Relaxed point defects in MnCu2BaO6 (R-3)

Each is one defect in a periodic cell, named by the atoms that it adds and removes. Nearby atoms may have rearranged, and its site needn't be the most stable one. Unless it was free, the lattice is the bulk crystal's, which may come from another functional.

One O vacancy (Ba8Cu16Mn8O47, net moment 4 μB), relaxed in r2SCAN+U:
79
Lattice="5.022 8.6984 0 5.022 -8.6984 0 0 5.7989 -12.454" pbc="T T T"
Cu 4.962 -0.058 -11.733
Mn 2.345 1.397 -11.721
Cu 2.468 4.295 -11.665
Cu 7.464 4.327 -11.703
Cu 4.923 8.648 -11.654
Mn 4.982 -2.946 -11.614
Mn 7.445 1.41 -11.58
Mn 4.99 5.752 -11.646
Cu 4.969 2.832 -11.512
Cu 2.442 7.189 -11.533
Cu 7.484 7.216 -11.526
Cu 4.935 11.56 -11.498
O 4.198 -1.51 -10.603
O 6.609 0.02 -10.58
O 1.695 2.775 -10.578
O 6.659 2.823 -10.58
O 4.168 4.345 -10.603
O 9.151 4.375 -10.571
O 1.563 5.716 -10.57
O 6.588 5.744 -10.595
O 4.174 7.155 -10.579
O 6.687 8.754 -10.576
O 4.035 10.079 -10.56
Ba 5.053 -0.192 -8.471
Ba 2.471 4.328 -8.493
Ba 7.467 4.283 -8.504
Ba 4.985 8.648 -8.496
O 5.877 -1.491 -6.407
O 3.295 -0.123 -6.417
O 5.754 1.435 -6.42
O 3.363 2.877 -6.408
O 8.386 2.877 -6.396
O 0.781 4.231 -6.395
O 5.802 4.231 -6.401
O 3.249 5.789 -6.4
O 8.272 5.786 -6.399
O 5.875 7.221 -6.404
O 3.287 8.577 -6.41
O 5.754 10.14 -6.4
Cu 2.464 1.398 -5.465
Cu 7.484 1.397 -5.463
Cu 4.978 5.746 -5.457
Mn 4.973 -5.849 -5.374
Cu 4.973 -2.957 -5.443
Mn 2.464 -1.502 -5.385
Mn 7.488 -1.503 -5.382
Mn 4.976 2.846 -5.389
Cu 4.972 -0.052 -5.313
Cu 2.465 4.296 -5.303
Cu 7.487 4.297 -5.3
Cu 4.974 8.651 -5.311
O 4.195 -4.438 -4.352
O 6.665 -2.883 -4.354
O 4.072 -1.523 -4.362
O 1.681 -0.092 -4.369
O 6.698 -0.097 -4.37
O 4.15 1.461 -4.374
O 9.163 1.464 -4.36
O 1.567 2.818 -4.364
O 6.584 2.814 -4.368
O 4.196 4.252 -4.361
O 6.654 5.818 -4.359
O 4.072 7.179 -4.366
Ba 2.472 1.396 -2.264
Ba 7.45 1.359 -2.259
Ba 4.925 5.803 -2.274
Ba 5.003 -2.884 -2.229
O 5.835 -1.271 -0.314
O 3.365 -0.037 -0.175
O 8.398 -0.007 -0.172
O 0.829 1.209 -0.232
O 5.789 1.396 -0.158
O 3.205 2.902 -0.156
O 8.26 2.929 -0.156
O 5.803 4.327 -0.202
O 3.264 5.685 -0.159
O 5.815 -4.35 -0.124
O 3.316 -3.056 -0.106
O 5.752 7.201 -0.142
